Relaxed structures from a DFT study of an O vacancy near the interface of HfO2 on Si(001)

They can include metastable forms and reference structures, such as a clean host or a free molecule. Learned potentials proposed many of the starting structures, and made any amorphous part.

A periodic cell (H8Hf78O179Si208, charge +1, net moment 1 μB), relaxed in HSE06:
473
Lattice="10.8885 10.8885 0 -10.8885 10.8885 0 -0.3885 -0.5417 31.6355" pbc="T T T"
O 1.334 9.354 0.185
O 1.338 20.241 0.172
O 1.191 4.135 0.299
O 1.196 15.018 0.28
Si -3.246 8.388 0.397
Si 7.634 8.381 0.388
Si 0.172 10.489 0.419
Si -5.516 10.715 0.44
Si 5.355 10.697 0.441
Si 0.169 21.37 0.402
Si 2.413 13.954 0.548
Si 2.412 3.071 0.553
Si -0.01 16.067 0.638
Si -0.011 5.183 0.67
Si 2.388 8.221 0.714
Si -5.042 15.849 0.729
Si 5.832 15.86 0.736
Si 2.395 19.111 0.701
Si -3.438 14.061 0.764
Si 7.44 14.069 0.757
Si 1.24 1.311 1.682
Si -1.556 9.482 1.7
Si 9.328 9.479 1.688
Si 1.245 12.203 1.694
Si 6.53 12.219 1.847
Si -1.583 4.025 1.934
Si 3.981 4.102 1.93
Si -4.189 6.796 1.9
Si 6.698 6.791 1.897
Si -6.955 9.503 1.884
Si 3.927 9.497 1.898
Si -4.35 12.22 1.863
Si -1.574 14.919 1.926
Si 3.975 14.989 1.932
Si 1.141 6.742 1.986
Si 1.139 17.629 1.963
Si -0.156 2.599 3.15
Si -2.869 10.866 3.125
Si 8.015 10.865 3.112
Si -5.603 8.124 3.234
Si 5.288 8.117 3.238
Si -0.261 8.153 3.211
Si -8.335 10.904 3.182
Si 2.553 10.905 3.193
Si -0.155 13.495 3.153
Si -0.262 19.038 3.197
Si 2.595 5.438 3.281
Si -2.837 5.47 3.3
Si -5.669 13.547 3.292
Si 5.216 13.543 3.288
Si 2.587 16.329 3.274
Si -2.832 16.358 3.296
Si 1.196 4.011 4.531
Si -4.22 9.512 4.532
Si 1.157 9.521 4.525
Si 6.67 9.512 4.528
Si -1.527 12.192 4.545
Si 9.357 12.188 4.54
Si 1.196 14.904 4.533
Si 1.157 20.407 4.514
Si 3.916 6.802 4.631
Si -7.014 12.204 4.633
Si 3.877 12.205 4.638
Si 6.629 14.948 4.571
Si -4.255 14.951 4.573
Si 3.912 17.692 4.624
Si -1.507 6.803 4.66
Si -1.504 17.693 4.656
Si -0.127 5.395 5.927
Si 2.519 8.167 5.923
Si 7.988 8.167 5.948
Si -5.596 10.843 5.92
Si -0.187 10.849 5.929
Si 5.295 10.842 5.921
Si 10.7 10.845 5.923
Si -2.882 13.576 5.907
Si 8.005 13.573 5.904
Si -0.128 16.285 5.929
Si 2.517 19.056 5.919
Si 2.524 2.693 5.959
Si 5.274 5.411 5.955
Si -2.903 8.166 5.951
Si 2.524 13.585 5.959
Si 5.269 16.3 5.95
Si 1.16 1.326 7.287
Si -1.52 4.047 7.262
Si 3.903 4.052 7.312
Si -4.258 6.79 7.287
Si 1.204 6.77 7.303
Si 6.634 6.792 7.289
Si -6.979 9.498 7.269
Si -1.537 9.502 7.314
Si 3.912 9.498 7.272
Si 9.352 9.501 7.314
Si -4.247 12.217 7.284
Si 1.163 12.218 7.29
Si 6.643 12.216 7.284
Si -1.519 14.938 7.265
Si 3.902 14.943 7.312
Si 1.204 17.66 7.303
Si -0.181 2.697 8.645
Si -2.875 5.423 8.608
Si -5.637 8.131 8.641
Si 5.254 8.132 8.642
Si -8.339 10.86 8.617
Si 2.551 10.862 8.617
Si -0.179 13.587 8.647
Si -2.874 16.313 8.611
Si 2.557 5.418 8.684
Si -0.177 8.126 8.658
Si -2.9 10.862 8.673
Si 7.989 10.861 8.673
Si -5.612 13.571 8.655
Si 5.276 13.571 8.653
Si 2.557 16.307 8.685
Si -0.177 19.014 8.659
Si -1.531 1.351 10.01
Si 1.177 4.042 10.025
Si -4.232 4.079 9.967
Si -6.957 6.775 10.034
Si -1.536 6.752 10.012
Si 3.932 6.775 10.033
Si -9.678 9.498 9.983
Si -4.291 9.489 10.011
Si 1.211 9.498 9.98
Si 6.598 9.49 10.012
Si -7.003 12.207 9.999
Si -1.53 12.239 10.01
Si 3.886 12.208 9.999
Si 1.178 14.931 10.027
Si -4.232 14.968 9.969
Si -1.535 17.641 10.016
Si -0.135 -0.01 11.33
Si -2.877 2.749 11.341
Si -2.946 8.086 11.347
Si 7.943 8.087 11.348
Si -0.135 10.876 11.329
Si -2.875 13.637 11.341
Si 2.539 2.672 11.383
Si -5.586 5.392 11.371
Si -0.17 5.408 11.396
Si 5.301 5.393 11.372
Si -8.33 8.148 11.363
Si 2.558 8.15 11.36
Si -5.665 10.849 11.373
Si 5.223 10.851 11.373
Si 2.539 13.56 11.384
Si -0.169 16.295 11.4
Si -1.538 9.488 12.573
Si 9.349 9.491 12.573
Si -4.311 12.313 12.615
Si 6.574 12.314 12.618
Si 3.931 4.026 12.71
Si 1.239 6.766 12.713
Si 3.933 14.913 12.709
Si 1.24 17.651 12.719
Si 1.19 1.322 12.781
Si -1.527 4.058 12.783
Si -4.265 6.728 12.791
Si 6.622 6.728 12.791
Si -7.01 9.484 12.781
Si 3.877 9.485 12.781
Si 1.19 12.208 12.781
Si -1.526 14.945 12.786
Si -2.904 10.927 13.795
Si 7.981 10.929 13.796
Si -0.203 8.144 13.942
Si -0.201 19.037 13.94
Si 2.639 5.405 14.082
Si -5.671 8.08 14.128
Si 5.216 8.082 14.129
Si -5.624 13.58 14.119
Si 5.261 13.581 14.124
Si 2.643 16.286 14.087
Si -0.131 2.724 14.157
Si -2.895 5.371 14.192
Si -8.35 10.859 14.182
Si 2.535 10.856 14.185
Si -0.129 13.607 14.159
Si -2.896 16.26 14.19
Si -4.216 9.593 15.139
Si 6.671 9.595 15.141
Si -1.651 1.318 15.283
Si -1.65 12.202 15.288
Si -1.424 6.768 15.393
Si -9.775 9.42 15.412
Si 1.11 9.415 15.414
Si -1.427 17.662 15.386
Si 1.299 4.094 15.506
Si -6.931 12.193 15.55
Si 1.306 14.969 15.512
Si -4.301 4.026 15.584
Si -6.967 6.714 15.617
Si 3.918 6.716 15.615
Si 3.951 12.192 15.554
Si -4.301 14.913 15.581
Si -2.781 8.345 16.419
Si 8.111 8.352 16.419
Si 10.32 10.601 16.548
Si 1.979 7.612 16.634
Si -0.573 10.592 16.555
Si 1.981 18.502 16.628
Si 0.322 5.865 16.709
Si -5.339 10.877 16.735
Si 5.546 10.881 16.736
Si 0.329 16.756 16.683
Si -3.215 13.18 16.755
Si 7.675 13.182 16.755
Si 2.907 2.969 16.877
Si 2.91 13.847 16.902
Si 5.138 5.201 17.089
Si 5.138 16.086 17.094
O -1.722 9.485 17.203
O 9.171 9.494 17.194
O -3.908 7.647 17.318
O 6.987 7.664 17.327
O -4.256 12 17.304
O 6.627 12.006 17.303
O 4.028 4.018 17.557
O 4.033 14.901 17.56
H -2.519 13.724 17.947
O -0.302 0.423 18.014
H -2.522 2.834 17.951
H 2.183 8.048 18.033
O -5.882 9.903 17.959
O 4.995 9.921 17.97
O -0.3 11.295 18.024
H 2.175 18.926 18.032
O -0.051 5.427 18.22
O -0.039 16.31 18.193
O 2.337 2.335 18.271
O 2.374 13.213 18.32
O -5.168 5.747 18.527
O 5.731 5.758 18.514
Hf -4.924 7.998 19.006
Hf 5.976 7.998 19.022
Hf -1.68 10.224 19.311
Hf 9.219 10.243 19.299
Hf 0.988 1.412 19.447
O -3.185 8.968 19.407
O 7.711 8.989 19.413
O -9.211 10.32 19.542
Hf 0.982 12.28 19.456
O -6.98 7.918 19.569
O 3.908 7.896 19.575
O 1.675 10.303 19.562
Hf -7.203 10.027 19.705
Hf 3.683 9.992 19.703
O -0.326 2.847 19.792
O -0.308 13.739 19.789
O -2.335 6.137 19.878
O -2.809 11.79 19.891
O 8.074 11.787 19.902
O -6.567 11.978 19.931
Hf -0.781 15.765 19.933
O -2.312 17.048 19.852
Hf -0.788 4.858 19.966
O 4.293 11.949 20.023
O -4.924 13.909 20.053
O 5.923 13.876 20.135
Hf -6.964 14.08 20.208
O -0.805 8.754 20.347
Hf 3.898 14.037 20.253
O -0.787 19.657 20.311
Hf -4.066 15.855 20.444
O 2.474 4.589 20.493
Hf -4.082 4.946 20.465
O 2.455 15.452 20.475
O 5.482 9.728 20.628
O -5.397 9.765 20.627
O -2.381 14.673 20.632
O -2.405 3.77 20.653
O -4.407 7.113 20.724
O 6.516 7.124 20.727
O -0.404 0.393 20.771
O -0.418 11.274 20.76
Hf -4.656 11.827 20.773
Hf 6.244 11.763 20.817
O 4.81 5.069 21.049
O 2.083 2.004 21.055
Hf 3.334 6.624 21.139
O 2.032 12.857 21.113
O 4.784 15.924 21.081
Hf 3.348 17.554 21.14
Hf -2.554 7.837 21.164
Hf -2.517 18.751 21.164
Hf -1.685 2.012 21.388
Hf -1.675 12.914 21.351
Hf -10.031 9.611 21.469
Hf 0.849 9.588 21.47
O 0.335 16.195 21.518
O 0.323 5.292 21.55
O 1.516 7.657 21.585
O 2.967 10.038 21.644
O -7.938 10.099 21.629
O 1.524 18.561 21.568
O -3.253 9.874 21.895
O 7.596 9.919 21.899
O -3.552 12.834 22.189
O 7.312 12.81 22.224
O -6.851 13.792 22.238
Hf 1.647 14.774 22.246
Hf 1.65 3.832 22.284
O -6.467 7.709 22.325
O 4.432 7.663 22.329
O -1.745 6.405 22.447
O 3.811 13.821 22.366
O -1.744 17.268 22.418
O -3.999 4.955 22.513
O -3.986 15.844 22.489
O -0.231 2.839 22.563
O -5.641 11.393 22.644
O -0.173 13.702 22.572
O 5.198 11.372 22.665
Hf 3.142 11.714 22.724
Hf -7.699 11.781 22.743
Hf 5.69 9.117 22.763
Hf -5.191 9.156 22.759
O 3.035 5.452 22.937
O -0.622 8.802 22.932
O 3.029 16.391 22.922
O -0.694 19.654 22.854
Hf 0.168 6.792 23.015
Hf 0.161 17.694 22.993
O 7.415 7.977 23.236
O 1.133 10.808 23.155
Hf -5.872 15.439 23.22
Hf 4.987 15.452 23.237
O -3.485 7.967 23.253
O -9.795 10.677 23.256
O -1.662 11.642 23.4
O 9.249 11.656 23.402
O 2.035 2.286 23.674
Hf -2.276 9.728 23.73
Hf 8.617 9.77 23.718
Hf -3.047 6.011 24.037
O 0.884 15.954 24.023
Hf -3.039 16.906 24.014
Hf 0.213 1.503 24.095
O 0.873 5.074 24.073
Hf 0.131 12.341 24.071
Hf -4.11 12.388 24.094
Hf 6.778 12.387 24.139
O 1.638 18.646 24.34
O 1.665 7.759 24.362
O -4.212 10.366 24.419
O 6.677 10.373 24.428
O -4.913 14.143 24.393
O 5.89 14.121 24.402
O -5.167 5.994 24.532
O 5.75 6.013 24.511
O -7.564 10.659 24.49
O 3.262 10.747 24.548
O -5.908 8.601 24.766
O 4.948 8.625 24.757
O -0.931 17.546 24.834
O -0.943 6.67 24.86
Hf 2.627 16.926 24.943
Hf 2.63 6.006 24.963
O 3.689 4.268 25.092
O 3.608 15.123 25.056
O -2.329 4.429 25.241
O -2.305 15.303 25.189
Hf -9.215 9.607 25.265
Hf 1.673 9.561 25.337
O 0.424 13.763 25.459
O 0.264 2.879 25.553
O -5.733 12.233 25.611
O -2.033 9.61 25.718
O 8.863 9.617 25.705
O 0.69 11.275 25.745
O 5.185 12.225 25.675
O -2.872 12.408 25.747
Hf -0.333 15.69 25.739
Hf -0.35 4.824 25.789
O -3.226 7.047 25.849
O -10.138 11.315 25.793
O 8.009 12.426 25.776
O -3.213 17.943 25.83
Hf -6.091 10.284 25.904
Hf 4.783 10.289 25.922
Hf -5.197 7.274 26.119
Hf 5.7 7.277 26.095
Hf -6.473 13.903 26.402
Hf 4.428 13.926 26.379
O -7.211 6.839 26.491
O 3.693 6.842 26.491
O 1.427 16.577 26.529
O 1.441 5.691 26.568
Hf -1.469 7.776 26.592
Hf -1.448 18.66 26.567
O 0.355 8.729 26.743
O 0.359 19.623 26.716
O -7.82 9.509 26.782
O 3.062 9.488 26.807
Hf -3.042 14.171 26.839
Hf -3.043 3.295 26.904
O -4.907 4.194 26.903
O -4.898 15.061 26.899
O 6.227 9.191 27.048
O -4.652 9.195 27.058
O 2.55 2.703 27.347
Hf 8.045 10.747 27.325
Hf -2.841 10.759 27.328
Hf 0.549 12.715 27.325
O 2.564 13.574 27.336
O -1.031 14.264 27.275
Hf 0.519 1.84 27.369
O -1.067 3.41 27.383
O -0.969 6.006 27.53
O -0.967 16.869 27.491
O -1.036 0.506 27.863
O -1.028 11.399 27.856
O -6.362 11.201 27.952
O 4.519 11.175 27.974
O -3.749 12.585 28.018
O -4.755 6.736 28.13
Hf 2.409 6.688 28.147
O 6.156 6.723 28.104
O 7.145 12.576 28.051
Hf 2.362 17.549 28.123
O -1.956 8.92 28.227
O 8.935 8.909 28.206
O 1.467 11.113 28.519
O -9.428 11.114 28.553
O 3.737 5.282 28.679
Hf -0.051 9.744 28.711
O -2.995 15.19 28.715
O 3.707 16.156 28.659
Hf -0.044 20.619 28.693
O -3.041 4.323 28.763
Hf -7.745 9.935 28.807
O -6.112 13.835 28.764
O 4.777 13.826 28.772
Hf -5.009 4.886 28.903
Hf 3.143 9.935 28.86
Hf -4.982 15.763 28.884
Hf -0.726 4.647 29.045
O -9.227 8.461 28.979
O 1.653 8.477 29.008
Hf -0.76 15.495 28.996
O 0.584 2.993 29.094
O 0.568 13.852 29.054
Hf 2.557 3.624 29.166
O 1.265 5.38 29.195
O -6.506 8.439 29.246
O 4.355 8.384 29.206
Hf -4.525 8.482 29.199
Hf 6.347 8.464 29.185
O -3.924 10.441 29.189
O 6.95 10.418 29.186
Hf 2.544 14.493 29.156
O 1.241 16.236 29.167
Hf -5.214 12.047 29.281
Hf 5.672 12.042 29.287
O -3.399 7.368 30.506
O 7.476 7.359 30.495
O 10.236 10.245 30.517
O -0.64 10.27 30.535
O 4.425 10.817 30.642
O -6.424 10.864 30.653
O -5.52 4.854 30.811
O -8.093 13.335 30.76
O 2.787 13.312 30.751
O -5.467 15.721 30.799
O -1.081 5.124 30.927
H -3.623 13.181 30.916
H 7.257 13.191 30.91
O -1.078 15.984 30.886
H 2.653 7.008 31.193
H 2.657 17.896 31.178
O -4.793 9.023 31.592
O 6.074 9.005 31.583

A periodic cell (H8Hf78O179Si208), relaxed in HSE06:
473
Lattice="10.8885 10.8885 0 -10.8885 10.8885 0 -0.3885 -0.5417 31.6355" pbc="T T T"
O 1.342 9.357 0.185
O 1.342 20.244 0.18
O 1.19 4.137 0.309
O 1.193 15.022 0.299
Si -3.241 8.396 0.4
Si 7.642 8.39 0.396
Si 0.172 10.486 0.407
Si -5.506 10.727 0.446
Si 5.37 10.714 0.448
Si 0.171 21.371 0.403
Si 2.411 3.073 0.554
Si 2.411 13.956 0.556
Si -0.013 16.072 0.646
Si -0.014 5.187 0.665
Si 2.397 8.225 0.712
Si -5.041 15.854 0.733
Si 5.839 15.862 0.74
Si 2.401 19.114 0.705
Si -3.434 14.067 0.769
Si 7.447 14.072 0.766
Si 1.241 1.313 1.684
Si -1.55 9.485 1.703
Si 9.335 9.483 1.696
Si 1.242 12.201 1.69
Si -1.58 4.031 1.94
Si 3.983 4.103 1.932
Si -4.185 6.8 1.902
Si 6.702 6.795 1.9
Si -6.949 9.51 1.885
Si 3.934 9.504 1.895
Si -4.343 12.227 1.872
Si 6.539 12.226 1.863
Si -1.574 14.922 1.935
Si 3.979 14.991 1.935
Si 1.144 6.746 1.98
Si 1.142 17.633 1.967
Si -2.863 10.869 3.128
Si 8.022 10.868 3.121
Si -0.154 2.603 3.152
Si -5.6 8.127 3.236
Si 5.289 8.121 3.238
Si -0.256 8.154 3.211
Si -8.333 10.906 3.184
Si 2.554 10.906 3.19
Si -0.153 13.494 3.154
Si -0.256 19.041 3.203
Si 2.596 5.44 3.279
Si -2.835 5.475 3.304
Si 5.22 13.548 3.295
Si -5.667 13.551 3.297
Si 2.59 16.331 3.275
Si -2.833 16.362 3.301
Si 1.199 4.014 4.532
Si -4.216 9.514 4.532
Si 1.161 9.523 4.526
Si 6.673 9.514 4.53
Si -1.524 12.194 4.549
Si 9.362 12.191 4.546
Si 1.198 14.905 4.533
Si 1.161 20.41 4.518
Si 3.917 6.804 4.63
Si -7.012 12.206 4.635
Si 3.877 12.206 4.638
Si -4.254 14.954 4.578
Si 6.632 14.953 4.577
Si 3.915 17.695 4.625
Si -1.503 6.806 4.662
Si -1.502 17.695 4.659
Si -0.125 5.396 5.929
Si 2.521 8.167 5.924
Si -5.593 10.844 5.921
Si -0.184 10.85 5.931
Si 5.296 10.843 5.921
Si 10.704 10.847 5.926
Si -2.88 13.577 5.909
Si 8.008 13.576 5.907
Si -0.126 16.285 5.929
Si 2.52 19.057 5.921
Si 2.526 2.695 5.959
Si 5.274 5.414 5.957
Si -2.901 8.168 5.952
Si 7.989 8.168 5.95
Si 2.526 13.585 5.96
Si 5.271 16.303 5.954
Si 1.163 1.328 7.288
Si -1.518 4.049 7.264
Si 3.904 4.053 7.313
Si -4.256 6.792 7.289
Si 1.206 6.77 7.304
Si 6.635 6.793 7.29
Si -6.976 9.498 7.271
Si -1.535 9.504 7.316
Si 3.913 9.498 7.272
Si 9.354 9.503 7.315
Si -4.245 12.218 7.285
Si 1.165 12.218 7.291
Si 6.643 12.217 7.285
Si -1.517 14.938 7.266
Si 3.903 14.943 7.313
Si 1.206 17.66 7.303
Si -0.179 2.697 8.646
Si -2.875 5.424 8.609
Si -5.635 8.132 8.642
Si 5.255 8.132 8.643
Si -8.338 10.861 8.616
Si 2.552 10.862 8.617
Si -0.178 13.587 8.648
Si -2.874 16.313 8.611
Si 2.558 5.417 8.685
Si -0.177 8.125 8.659
Si -2.9 10.862 8.674
Si 7.989 10.861 8.673
Si -5.612 13.571 8.655
Si 5.276 13.571 8.654
Si 2.557 16.306 8.685
Si -0.177 19.014 8.659
Si -1.529 1.349 10.01
Si 1.178 4.041 10.026
Si -4.232 4.079 9.967
Si -6.956 6.774 10.034
Si -1.536 6.752 10.013
Si 3.933 6.774 10.034
Si -9.678 9.498 9.98
Si -4.29 9.489 10.012
Si 1.211 9.498 9.98
Si 6.6 9.49 10.013
Si -7.003 12.207 9.999
Si -1.529 12.238 10.01
Si 3.887 12.208 10
Si 1.178 14.931 10.028
Si -4.232 14.968 9.968
Si -1.535 17.641 10.015
Si -0.136 -0.014 11.33
Si -2.877 2.747 11.338
Si -2.946 8.085 11.348
Si 7.943 8.085 11.349
Si -0.135 10.875 11.33
Si -2.876 13.636 11.339
Si 2.539 2.67 11.383
Si -5.587 5.391 11.371
Si -0.171 5.406 11.395
Si 5.302 5.392 11.371
Si -8.331 8.148 11.36
Si 2.558 8.148 11.359
Si -5.666 10.848 11.372
Si 5.223 10.849 11.373
Si 2.54 13.559 11.384
Si -0.17 16.295 11.399
Si -1.539 9.486 12.574
Si 9.351 9.487 12.576
Si -4.312 12.311 12.613
Si 6.577 12.312 12.615
Si 3.932 4.024 12.708
Si 1.237 6.764 12.711
Si 3.933 14.912 12.71
Si 1.239 17.653 12.715
Si 1.19 1.318 12.78
Si -1.529 4.056 12.781
Si -4.267 6.726 12.792
Si 6.623 6.726 12.792
Si -7.012 9.482 12.779
Si 3.877 9.482 12.779
Si 1.19 12.206 12.78
Si -1.528 14.944 12.783
Si -2.909 10.924 13.794
Si 7.981 10.926 13.795
Si -0.205 8.141 13.943
Si -0.202 19.032 13.945
Si 2.638 5.403 14.077
Si -5.675 8.078 14.128
Si 5.215 8.08 14.127
Si -5.623 13.578 14.116
Si 5.265 13.578 14.119
Si 2.64 16.29 14.081
Si -0.133 2.72 14.152
Si -2.898 5.367 14.191
Si -8.353 10.853 14.182
Si 2.535 10.852 14.183
Si -0.133 13.607 14.155
Si -2.896 16.258 14.193
Si -4.22 9.589 15.138
Si 6.67 9.591 15.14
Si -1.651 1.314 15.281
Si -1.653 12.2 15.282
Si -1.43 6.766 15.393
Si -9.777 9.415 15.416
Si 1.109 9.412 15.414
Si -1.426 17.655 15.395
Si 1.298 4.09 15.497
Si -6.932 12.19 15.542
Si 3.957 12.186 15.544
Si 1.3 14.974 15.498
Si -4.303 4.024 15.584
Si -6.971 6.711 15.616
Si 3.916 6.712 15.61
Si -4.302 14.91 15.581
Si -2.79 8.34 16.422
Si 8.107 8.347 16.421
Si -0.579 10.587 16.548
Si 1.978 7.606 16.632
Si 10.316 10.596 16.551
Si 1.978 18.495 16.632
Si 0.321 5.86 16.702
Si -5.344 10.874 16.734
Si 5.547 10.874 16.739
Si 0.325 16.745 16.702
Si -3.215 13.177 16.755
Si 7.675 13.179 16.753
Si 2.902 2.961 16.867
Si 2.902 13.844 16.872
Si 5.132 5.196 17.086
Si 5.131 16.082 17.096
O -1.727 9.48 17.191
O 9.166 9.489 17.191
O -3.919 7.648 17.322
O 6.982 7.657 17.324
O -4.259 11.997 17.296
O 6.631 12 17.295
O 4.021 4.012 17.54
O 4.021 14.895 17.536
H -2.519 2.829 17.947
H -2.518 13.716 17.947
O -0.31 0.419 18.013
H 2.186 8.034 18.032
O -5.892 9.905 17.954
O 5.002 9.906 17.962
O -0.312 11.293 18.011
H 2.182 18.924 18.033
O 2.327 2.316 18.25
O -0.048 5.415 18.208
O -0.039 16.295 18.207
O 2.327 13.194 18.252
O -5.176 5.742 18.527
O 5.719 5.753 18.508
Hf -4.921 7.994 19.028
Hf 5.968 7.997 19.022
Hf -1.673 10.225 19.307
Hf 9.212 10.242 19.302
Hf 0.99 1.405 19.448
O -3.178 8.967 19.408
O 7.704 8.986 19.412
Hf 0.984 12.278 19.44
O -9.215 10.311 19.534
O 1.673 10.295 19.533
O -6.983 7.907 19.571
O 3.908 7.901 19.572
Hf -7.208 10.016 19.705
Hf 3.679 10.013 19.713
O -0.324 2.842 19.784
O -0.32 13.718 19.789
O -2.326 6.138 19.866
O -2.806 11.781 19.895
O 8.072 11.788 19.904
O -6.56 11.967 19.938
O -2.305 17.033 19.863
Hf -0.787 4.856 19.961
O 4.323 11.959 19.955
Hf -0.77 15.738 19.966
O -4.915 13.903 20.052
O 5.936 13.889 20.142
Hf -6.947 14.071 20.224
O -0.792 8.745 20.316
Hf 3.901 14.048 20.279
O -0.795 19.653 20.309
O 2.486 4.578 20.491
Hf -4.074 4.947 20.477
O 2.467 15.454 20.483
Hf -4.051 15.841 20.455
O -5.398 9.745 20.619
O 5.478 9.735 20.638
O -2.396 3.771 20.655
O -4.387 7.112 20.736
O 6.514 7.112 20.718
O -2.379 14.661 20.664
O -0.403 0.388 20.767
O -0.402 11.261 20.759
Hf -4.643 11.802 20.778
Hf 6.235 11.777 20.818
O 2.089 1.997 21.052
O 4.818 5.064 21.058
Hf 3.344 6.631 21.137
O 2.069 12.854 21.058
O 4.794 15.932 21.092
Hf 3.33 17.528 21.14
Hf -2.525 7.843 21.17
Hf -2.523 18.741 21.162
Hf -1.682 2.009 21.387
Hf -1.66 12.891 21.395
O 0.334 5.285 21.537
Hf -10.04 9.6 21.47
Hf 0.858 9.584 21.465
O 0.342 16.181 21.538
O 1.521 7.649 21.576
O -7.949 10.09 21.624
O 2.944 10.071 21.63
O 1.517 18.555 21.567
O -3.264 9.885 21.886
O 7.593 9.925 21.903
O -3.566 12.82 22.202
O 7.324 12.824 22.226
O -6.843 13.784 22.247
Hf 1.655 3.828 22.28
O -6.468 7.697 22.317
O 4.428 7.679 22.329
Hf 1.668 14.712 22.307
O -1.749 6.368 22.43
O 3.843 13.818 22.361
O -1.751 17.266 22.422
O -3.998 4.946 22.521
O -3.988 15.836 22.502
O -0.224 2.836 22.557
O -5.65 11.371 22.645
O -0.208 13.748 22.571
O 5.207 11.411 22.666
Hf -7.7 11.766 22.739
Hf -5.182 9.129 22.757
Hf 5.682 9.143 22.769
Hf 3.089 11.757 22.763
O 3.037 5.455 22.933
O -0.675 8.757 22.87
O 3.035 16.391 22.937
O -0.699 19.649 22.852
Hf 0.162 6.781 22.999
Hf 0.161 17.674 22.987
O -3.47 7.969 23.244
O 7.406 7.978 23.23
O 1.118 10.686 23.229
Hf -5.877 15.442 23.225
Hf 4.988 15.459 23.244
O -9.796 10.669 23.256
O -1.593 11.645 23.333
O 9.264 11.647 23.389
O 2.039 2.277 23.67
Hf -2.252 9.783 23.702
Hf 8.615 9.77 23.712
Hf -3.046 6.022 24.029
O 0.885 15.961 24.047
Hf -3.043 16.912 24.017
Hf 0.215 1.498 24.087
O 0.871 5.065 24.063
Hf -4.143 12.391 24.097
Hf 0.259 12.405 24.064
Hf 6.739 12.387 24.115
O 1.643 7.75 24.349
O 1.635 18.649 24.34
O -4.203 10.369 24.417
O 6.667 10.368 24.432
O -4.938 14.148 24.423
O 5.893 14.131 24.421
O -5.159 6.001 24.533
O 5.745 6.007 24.517
O -7.572 10.644 24.488
O 3.301 10.684 24.525
O -0.948 6.662 24.845
O -5.904 8.596 24.763
O 4.961 8.605 24.768
O -0.939 17.551 24.836
Hf 2.62 16.932 24.949
Hf 2.618 6.015 24.952
O 3.67 4.273 25.088
O 3.619 15.146 25.069
O -2.335 4.428 25.233
O -2.315 15.312 25.199
Hf -9.222 9.605 25.259
Hf 1.671 9.59 25.281
O 0.259 2.876 25.547
O 0.427 13.793 25.498
O -5.762 12.226 25.602
O -2.021 9.618 25.696
O 8.861 9.618 25.703
O 5.149 12.223 25.657
O -2.893 12.41 25.734
Hf -0.361 4.819 25.777
O -10.144 11.313 25.791
O 0.753 11.312 25.77
O 7.983 12.417 25.764
Hf -0.342 15.699 25.751
O -3.22 17.944 25.836
O -3.225 7.05 25.85
Hf -6.095 10.276 25.898
Hf 4.786 10.279 25.92
Hf -5.195 7.269 26.119
Hf 5.693 7.265 26.103
Hf -6.479 13.91 26.386
Hf 4.41 13.923 26.375
O -7.212 6.843 26.5
O 3.679 6.838 26.493
O 1.42 16.588 26.542
O 1.427 5.684 26.555
Hf -1.462 7.785 26.567
Hf -1.456 18.665 26.565
O 0.354 8.742 26.728
O 0.355 19.626 26.724
O -7.823 9.505 26.781
O 3.06 9.493 26.798
Hf -3.053 14.175 26.833
Hf -3.06 3.289 26.88
O -4.921 4.189 26.91
O -4.912 15.07 26.903
O -4.652 9.195 27.054
O 6.235 9.189 27.057
O 2.543 2.705 27.342
Hf -2.842 10.76 27.304
Hf 8.036 10.752 27.318
Hf 0.541 12.722 27.329
O -1.053 14.266 27.293
Hf 0.51 1.839 27.362
O -1.083 3.402 27.371
O 2.562 13.583 27.354
O -0.973 6.007 27.518
O -0.976 16.876 27.501
O -1.032 11.397 27.844
O -1.041 0.505 27.859
O -6.363 11.2 27.948
O 4.522 11.183 27.97
O -3.753 12.585 28.007
O 7.141 12.581 28.045
O -4.759 6.735 28.133
Hf 2.376 6.673 28.13
O 6.143 6.724 28.118
Hf 2.353 17.549 28.126
O -1.963 8.918 28.209
O 8.93 8.909 28.208
O 1.461 11.115 28.542
O -9.432 11.115 28.551
O 3.717 5.282 28.682
Hf -0.051 9.741 28.69
O -3.013 15.193 28.722
O 3.7 16.164 28.677
Hf -0.049 20.62 28.686
O -3.042 4.327 28.755
Hf -7.748 9.935 28.796
Hf 3.137 9.93 28.825
O -6.119 13.835 28.77
O 4.774 13.832 28.793
Hf -5.013 4.883 28.902
Hf -4.996 15.763 28.886
Hf -0.757 4.642 29.03
O -9.226 8.463 28.984
O 1.653 8.466 28.994
Hf -0.772 15.499 29.002
O 0.567 2.99 29.087
O 0.559 13.863 29.067
Hf 2.543 3.621 29.16
O 1.244 5.371 29.19
O 4.38 8.425 29.244
Hf -4.511 8.487 29.188
Hf 6.362 8.474 29.183
O -3.919 10.445 29.181
O 6.958 10.428 29.189
Hf 2.536 14.501 29.166
O 1.23 16.244 29.179
O -6.489 8.464 29.263
Hf -5.215 12.048 29.271
Hf 5.667 12.045 29.286
O -3.391 7.38 30.51
O 7.486 7.371 30.506
O 10.238 10.242 30.52
O -0.648 10.25 30.525
O -6.408 10.887 30.668
O 4.453 10.854 30.664
O -5.508 4.86 30.818
O -8.104 13.336 30.759
O 2.781 13.319 30.76
O -5.477 15.726 30.806
O -1.088 5.117 30.923
H -3.612 13.184 30.925
H 7.273 13.192 30.924
O -1.087 15.983 30.898
H 2.661 7.008 31.192
H 2.663 17.898 31.185
O -4.781 9.036 31.609
O 6.092 9.022 31.608
